Relaxed surfaces of Hg3Pd2Ga6Rh4Ru (Pmmm)

Miller indices refer to the conventional cell with roughly a = 3.0 Å, b = 3.0 Å, c = 28.0 Å. A slab's termination, or an adsorbate's site, needn't be the most stable one. Unless it was free, the lattice is the bulk crystal's, which may come from another functional.

A (001) slab (6 Ga, 3 Hg, 2 Pd, 4 Rh and 1 Ru atoms), relaxed in r2SCAN with the first 11 atoms held:
16
Lattice="3.0182 0 0 0 3.0072 0 0 0 39.0825" pbc="T T F"
Pd 1.509 1.504 11.922
Ga 0 0 13.378
Rh 1.509 1.504 14.888
Ga 0 0 16.409
Rh 1.509 1.504 17.855
Ga 0 0 19.425
Ru 1.509 1.504 20.86
Ga 0 0 22.295
Rh 1.509 1.504 23.864
Ga 0 0 25.311
Rh 1.509 1.504 26.831
Hg 0 1.504 6.989
Hg 0 0 9.806
Ga 0 0 28.358
Pd 1.509 1.504 29.837
Hg 0 0 31.988

A (111) slab (30 Ga, 15 Hg, 10 Pd, 20 Rh and 5 Ru atoms), relaxed in r2SCAN with the first 28 atoms held:
80
Lattice="4.2606 0 0 2.1381 27.3825 0 0 0 24.6289" pbc="T T F"
Rh 2.13 16.604 10.424
Ga 4.261 18.046 10.537
Rh 2.13 19.562 10.655
Ga 4.261 21.068 10.773
Pd 2.13 22.519 10.886
Hg 4.261 24.588 11.047
Hg 2.123 2.463 11.458
Pd 4.253 4.532 11.619
Ga 2.123 5.983 11.732
Rh 4.253 7.489 11.85
Ga 2.123 9.005 11.968
Rh 4.253 10.447 12.081
Ga 2.123 12.012 12.203
Ru 4.253 13.443 12.314
Hg 5.322 27.134 12.314
Ga 2.123 14.873 12.426
Rh 4.253 16.438 12.548
Ga 2.123 17.88 12.661
Rh 4.253 19.396 12.779
Ga 2.123 20.902 12.897
Pd 4.253 22.353 13.01
Hg 2.123 24.422 13.171
Hg 4.245 2.298 13.582
Pd 2.115 4.367 13.743
Ga 4.245 5.818 13.856
Rh 2.115 7.324 13.974
Ga 4.245 8.839 14.092
Rh 2.115 10.282 14.205
Hg 2.117 3.391 6.825
Ga 2.132 6.64 7.268
Pd 4.267 5.135 7.406
Ga 2.127 9.442 7.544
Hg 2.785 0.493 7.576
Rh 4.259 7.938 7.739
Ga 2.126 12.339 7.856
Rh 4.257 10.823 7.979
Ru 4.257 13.79 8.111
Ga 2.127 15.257 8.067
Ga 2.128 18.196 8.226
Rh 4.259 16.75 8.412
Ga 2.13 21.047 8.417
Hg 2.09 24.42 8.544
Rh 4.26 19.667 8.645
Pd 4.258 22.518 8.78
Hg 4.268 2.743 9.19
Pd 2.135 4.74 9.538
Ga 4.259 6.251 9.605
Rh 2.125 7.679 9.818
Ga 4.255 9.194 9.859
Hg 2.947 27.12 9.86
Rh 2.124 10.651 10.03
Ga 4.255 12.188 10.076
Ru 2.126 13.629 10.202
Ga 4.257 15.066 10.295
Ga 4.249 11.819 14.334
Ru 2.12 13.256 14.427
Ga 4.251 14.697 14.553
Rh 2.121 16.234 14.599
Ga 4.251 17.692 14.77
Rh 2.12 19.206 14.811
Hg 3.436 27.147 14.769
Ga 4.247 20.634 15.024
Pd 2.11 22.145 15.091
Hg 4.237 24.142 15.439
Pd 4.248 4.367 15.849
Rh 4.246 7.219 15.984
Hg 2.155 2.465 16.085
Ga 2.115 5.838 16.211
Rh 4.247 10.136 16.216
Ga 2.117 8.689 16.402
Ru 4.249 13.095 16.518
Ga 2.118 11.628 16.562
Rh 4.249 16.062 16.65
Ga 2.119 14.547 16.773
Rh 4.246 18.947 16.889
Ga 2.118 17.443 17.085
Hg 5.721 26.392 17.053
Pd 4.239 21.75 17.223
Ga 2.113 20.246 17.361
Hg 2.128 23.494 17.804

A (112) slab (30 Ga, 15 Hg, 10 Pd, 20 Rh and 5 Ru atoms), relaxed in r2SCAN with the first 33 atoms held:
80
Lattice="4.2606 0 0 0.0155 27.63 0 0 0 26.2356" pbc="T T F"
Ru 0.008 13.815 11.013
Ga 2.138 15.233 11.234
Hg 4.261 2.605 11.42
Rh 4.268 16.784 11.476
Pd 2.13 4.656 11.74
Ga 2.138 18.213 11.699
Rh 4.268 19.715 11.934
Ga 4.261 6.094 11.964
Hg 1.077 27.466 12.065
Rh 2.13 7.586 12.197
Ga 2.138 21.207 12.167
Ga 4.261 9.089 12.431
Pd 4.268 22.645 12.391
Rh 2.13 10.518 12.655
Hg 2.138 24.696 12.711
Ga 4.261 12.069 12.897
Ru 2.13 13.486 13.118
Ga 4.261 14.904 13.339
Hg 2.123 2.277 13.524
Rh 2.13 16.455 13.581
Pd 4.253 4.327 13.844
Ga 4.261 17.884 13.804
Rh 2.13 19.386 14.039
Ga 2.123 5.766 14.069
Hg 3.199 27.137 14.17
Rh 4.253 7.258 14.302
Ga 4.261 20.879 14.272
Ga 2.123 8.76 14.536
Pd 2.13 22.317 14.496
Rh 4.253 10.189 14.759
Hg 4.261 24.367 14.816
Ga 2.123 11.74 15.001
Ru 4.253 13.158 15.223
Hg 0.009 4.167 6.576
Pd 2.138 5.656 7.536
Ga 4.264 7.182 7.548
Rh 2.132 8.379 8.139
Ga 4.263 9.899 8.06
Rh 2.134 11.225 8.594
Ga 4.265 12.74 8.573
Hg 0.017 0.992 8.848
Hg 2.123 3.147 8.944
Ru 2.135 14.157 8.95
Ga 4.267 15.619 9.021
Ga 0.011 18.533 9.415
Hg 2.21 26.566 9.367
Rh 2.139 17.068 9.488
Pd 4.252 5.045 9.659
Ga 0.015 21.373 9.822
Ga 2.126 6.521 9.854
Rh 2.143 19.961 9.938
Hg 0.031 24.606 10.054
Rh 4.26 7.94 10.187
Ga 2.131 9.445 10.349
Pd 2.149 22.788 10.29
Rh 4.263 10.879 10.622
Ga 2.135 12.403 10.791
Ga 2.124 14.576 15.45
Rh 4.257 16.103 15.615
Hg 0.045 2.129 15.944
Pd 2.147 4.128 15.911
Ga 2.126 17.539 15.893
Rh 4.256 19.052 16.048
Rh 2.124 6.983 16.295
Ga 4.263 5.566 16.389
Ga 2.121 20.465 16.361
Pd 4.243 21.981 16.545
Hg 1.224 26.94 16.617
Rh 2.124 9.895 16.747
Ga 4.254 8.425 16.81
Hg 2.115 24.044 17.103
Ga 4.256 11.354 17.208
Ru 2.126 12.821 17.286
Rh 2.124 15.769 17.649
Ga 4.255 14.247 17.657
Rh 2.125 18.636 18.098
Ga 4.255 17.109 18.175
Pd 2.116 21.397 18.631
Ga 4.253 19.846 18.68
Hg 4.249 23.02 19.33

A (001) slab (12 Ga, 6 Hg, 4 Pd, 8 Rh and 2 Ru atoms), relaxed in r2SCAN:
32
Lattice="3.0182 0 0 0 6.0145 0 0 0 41.7195" pbc="T T F"
Hg 0 1.504 7.144
Hg 0 3.039 9.765
Hg 0 5.982 9.765
Pd 1.509 1.504 11.879
Pd 1.509 4.511 11.901
Ga 0 0 13.359
Ga 0 3.007 13.359
Rh 1.509 1.504 14.878
Rh 1.509 4.511 14.897
Ga 0 3.009 16.401
Ga 0 6.012 16.401
Rh 1.509 1.504 17.851
Rh 1.509 4.511 17.866
Ga 0 0.001 19.421
Ga 0 3.006 19.421
Ru 1.509 1.504 20.857
Ru 1.509 4.511 20.862
Ga 0 3.009 22.298
Ga 0 6.013 22.298
Rh 1.509 1.504 23.854
Rh 1.509 4.511 23.869
Ga 0 0.002 25.318
Ga 0 3.005 25.318
Rh 1.509 1.504 26.822
Rh 1.509 4.511 26.841
Ga 0 0 28.361
Ga 0 3.008 28.361
Pd 1.509 1.504 29.819
Pd 1.509 4.511 29.84
Hg 0 0.032 31.954
Hg 0 2.975 31.954
Hg 0 4.511 34.575

A (113) slab (30 Ga, 15 Hg, 10 Pd, 20 Rh and 5 Ru atoms), relaxed in r2SCAN with the first 38 atoms held:
80
Lattice="4.2606 0 0 2.1536 28.0376 0 0 0 27.7374" pbc="T T F"
Ga 4.276 12.864 11.467
Hg 3.199 0.243 11.794
Pd 4.268 5.074 11.831
Ru 2.146 14.262 11.794
Pd 4.284 23.449 11.757
Ga 4.276 15.659 12.122
Ga 2.138 6.491 12.163
Hg 2.154 25.47 12.23
Rh 4.268 7.962 12.508
Rh 2.146 17.187 12.479
Ga 4.276 18.595 12.809
Ga 2.138 9.442 12.854
Rh 4.268 10.851 13.184
Rh 2.146 20.076 13.156
Hg 4.261 2.568 13.433
Ga 2.138 12.379 13.542
Ga 4.276 21.547 13.5
Pd 2.146 22.964 13.832
Pd 2.13 4.588 13.906
Ru 4.268 13.776 13.869
Hg 3.215 27.795 13.869
Ga 4.261 6.005 14.237
Ga 2.138 15.173 14.196
Hg 4.276 24.984 14.305
Rh 2.13 7.476 14.582
Rh 4.268 16.701 14.554
Ga 4.261 8.957 14.928
Ga 2.138 18.11 14.883
Rh 4.268 19.59 15.23
Rh 2.13 10.365 15.258
Hg 2.123 2.082 15.507
Ga 4.261 11.893 15.616
Ga 2.138 21.061 15.574
Ru 2.13 13.29 15.943
Pd 4.268 22.478 15.906
Hg 5.337 27.309 15.943
Pd 4.253 4.103 15.98
Ga 4.261 14.688 16.27
Hg 2.119 5.127 6.477
Pd 4.26 6.443 7.674
Ga 2.133 7.956 7.825
Rh 4.265 9.09 8.517
Ga 2.138 10.612 8.552
Hg 4.221 3.89 8.808
Rh 4.27 11.885 9.188
Ga 2.142 13.394 9.281
Hg 0.654 1.15 9.495
Pd 2.13 5.659 9.753
Ru 4.273 14.78 9.769
Ga 2.144 16.231 9.955
Ga 4.264 7.099 10.078
Rh 2.135 8.466 10.528
Rh 4.277 17.657 10.524
Ga 2.148 19.133 10.584
Ga 4.268 9.965 10.803
Hg 2.173 3.156 11.218
Rh 2.14 11.362 11.184
Rh 4.28 20.546 11.203
Ga 2.152 21.998 11.255
Ga 2.124 5.554 16.483
Rh 4.257 7.006 16.534
Hg 2.103 24.396 16.519
Rh 2.136 16.19 16.554
Ga 4.268 17.587 16.934
Ga 2.128 8.419 17.153
Rh 4.26 9.895 17.214
Rh 2.141 19.086 17.21
Ga 4.273 20.453 17.66
Ga 2.132 11.321 17.782
Ru 4.263 12.772 17.969
Pd 2.147 21.893 17.985
Hg 3.622 26.402 18.242
Ga 2.134 14.158 18.456
Rh 4.266 15.667 18.549
Hg 4.316 23.662 18.929
Ga 2.138 16.94 19.185
Rh 4.272 18.462 19.22
Ga 2.143 19.596 19.913
Pd 4.277 21.109 20.063
Hg 2.157 22.425 21.26

A (110) slab (30 Ga, 15 Hg, 10 Pd, 20 Rh and 5 Ru atoms), relaxed in r2SCAN with the first 32 atoms held:
80
Lattice="4.2606 0 0 0 27.2995 0 0 0 24.0063" pbc="T T F"
Hg 2.123 2.637 10.405
Pd 4.253 4.712 10.405
Ga 2.123 6.168 10.405
Rh 4.253 7.678 10.405
Ga 2.123 9.199 10.405
Rh 4.253 10.645 10.405
Ga 2.123 12.215 10.405
Ru 4.253 13.65 10.405
Ga 2.123 15.085 10.405
Rh 4.253 16.654 10.405
Ga 2.123 18.101 10.405
Rh 4.253 19.621 10.405
Ga 2.123 21.132 10.405
Pd 4.253 22.587 10.405
Hg 2.123 24.662 10.405
Hg 3.184 0 11.471
Hg 4.245 2.637 12.536
Pd 2.115 4.712 12.536
Ga 4.245 6.168 12.536
Rh 2.115 7.678 12.536
Ga 4.245 9.199 12.536
Rh 2.115 10.645 12.536
Ga 4.245 12.215 12.536
Ru 2.115 13.65 12.536
Ga 4.245 15.085 12.536
Rh 2.115 16.654 12.536
Ga 4.245 18.101 12.536
Rh 2.115 19.621 12.536
Ga 4.245 21.132 12.536
Pd 2.115 22.587 12.536
Hg 4.245 24.662 12.536
Hg 1.046 0 13.601
Hg 3.24 0 7.206
Hg 4.199 2.975 7.901
Hg 4.199 24.324 7.901
Ga 4.242 6.36 8.075
Ga 4.248 9.233 8.096
Ga 4.248 18.067 8.096
Ga 4.242 20.94 8.075
Ga 4.25 12.183 8.164
Ga 4.25 15.116 8.164
Pd 2.097 4.848 8.329
Ru 2.118 13.65 8.315
Pd 2.097 22.452 8.329
Rh 2.118 7.725 8.393
Rh 2.12 10.669 8.396
Rh 2.12 16.63 8.396
Rh 2.118 19.575 8.393
Hg 1.058 0 9.341
Pd 4.227 4.733 14.621
Rh 4.24 7.698 14.575
Rh 4.242 10.677 14.599
Rh 4.242 16.623 14.599
Rh 4.24 19.601 14.575
Pd 4.227 22.567 14.621
Ga 2.104 6.241 14.667
Ga 2.111 9.207 14.651
Ga 2.113 12.209 14.671
Ru 4.244 13.65 14.655
Ga 2.113 15.091 14.671
Ga 2.111 18.092 14.651
Ga 2.104 21.059 14.667
Hg 2.12 2.615 14.841
Hg 2.12 24.684 14.841
Hg 3.47 0 16.151
Rh 2.107 7.771 16.66
Rh 2.109 10.677 16.656
Rh 2.109 16.622 16.656
Rh 2.107 19.529 16.66
Pd 2.086 4.942 16.76
Ru 2.112 13.65 16.75
Pd 2.086 22.358 16.76
Ga 4.241 12.186 16.897
Ga 4.241 15.114 16.897
Ga 4.23 6.447 17.025
Ga 4.239 9.262 16.965
Ga 4.239 18.037 16.965
Ga 4.23 20.853 17.025
Hg 4.226 3.124 17.133
Hg 4.226 24.175 17.133
